Trigonal LuZn2SbO6 from first principles

LuZn2SbO6 was derived from ScZn2SbO6 (R3; itself a constructed crystal) by replacing Sc by Lu.

The geometry is from PBEsol (VASP, 520 eV cutoff) under symmetry constraints. Single-point runs followed with the hybrid HSE06 (VASP). Values from the machine-learned potential MACE-MPA-0 follow a separate relaxation.

Computing times, on virtual CPUs of a shared Intel Xeon server
Method | k-points | One run
PBEsol (VASP) | 6×6×6 | 2.7 min on 1 CPU
r2SCAN (VASP) | 6×6×6 | 3 min on 6 CPUs
TASK (VASP) | 6×6×6 | 4.9 min on 2 CPUs
HSE12s (VASP) | 3×3×3 | 3 min on 16 CPUs
HSE06 (VASP) | 3×3×3 | 2.7 min on 16 CPUs
MACE-MPA-0 | n/a | under 1 s on 1 CPU
One run is the wall time to compute the 10-atom cell from scratch, at fixed geometry with those k-points, plus any analysis of its bands, orbitals and charges, which differs between methods. Semilocal runs correct the energies, forces and stresses of HSE12s (VASP) and HSE06 (VASP) for a coarse k-mesh, and a single run's time leaves them out.

Spin-orbit coupling is left out of the properties listed below, though the crystal holds Sb. The HSE06 k-mesh is coarse, which can put its gap about 0.05 eV off.

Property | Method and value
Band gap (eV) | PBEsol gives 2.15, HSE06 gives 4.04
Formation energy (eV/atom) | PBEsol gives −2.051, MACE-MPA-0 gives −2.160
Volume per atom (Å³) | PBEsol gives 11.67, MACE-MPA-0 gives 12.12
Mean static permittivity | PBEsol gives 19.1
Bulk modulus (GPa) | PBEsol gives 165, MACE-MPA-0 gives 60
Harmonic-mean electron mass (m_e) | PBEsol gives 0.266, HSE06 gives 0.303

In PBEsol the gap is nearly direct; the valence edge is mainly O p.

At 0 K, PBEsol finds no imaginary vibration at the zone centre.

data_LuZn2SbO6
_symmetry_space_group_name_H-M 'R3'
_symmetry_Int_Tables_number 146
_cell_length_a 5.312
_cell_length_b 5.312
_cell_length_c 14.327
_cell_angle_alpha 90
_cell_angle_beta 90
_cell_angle_gamma 120
loop_
_atom_site_label
_atom_site_fract_x
_atom_site_fract_y
_atom_site_fract_z
O1 0.331 0.022 0.1156
O2 0.038 0.6605 0.2892
Lu1 0 0 0.219
Zn1 0 0 0.0025
Zn2 0 0 0.4945
Sb1 0 0 0.7116

Lu has 6 O at 2.16 to 2.26 Å; Zn has 6 O at 1.98 to 2.40 Å; Sb has 6 O at 2.00 to 2.01 Å.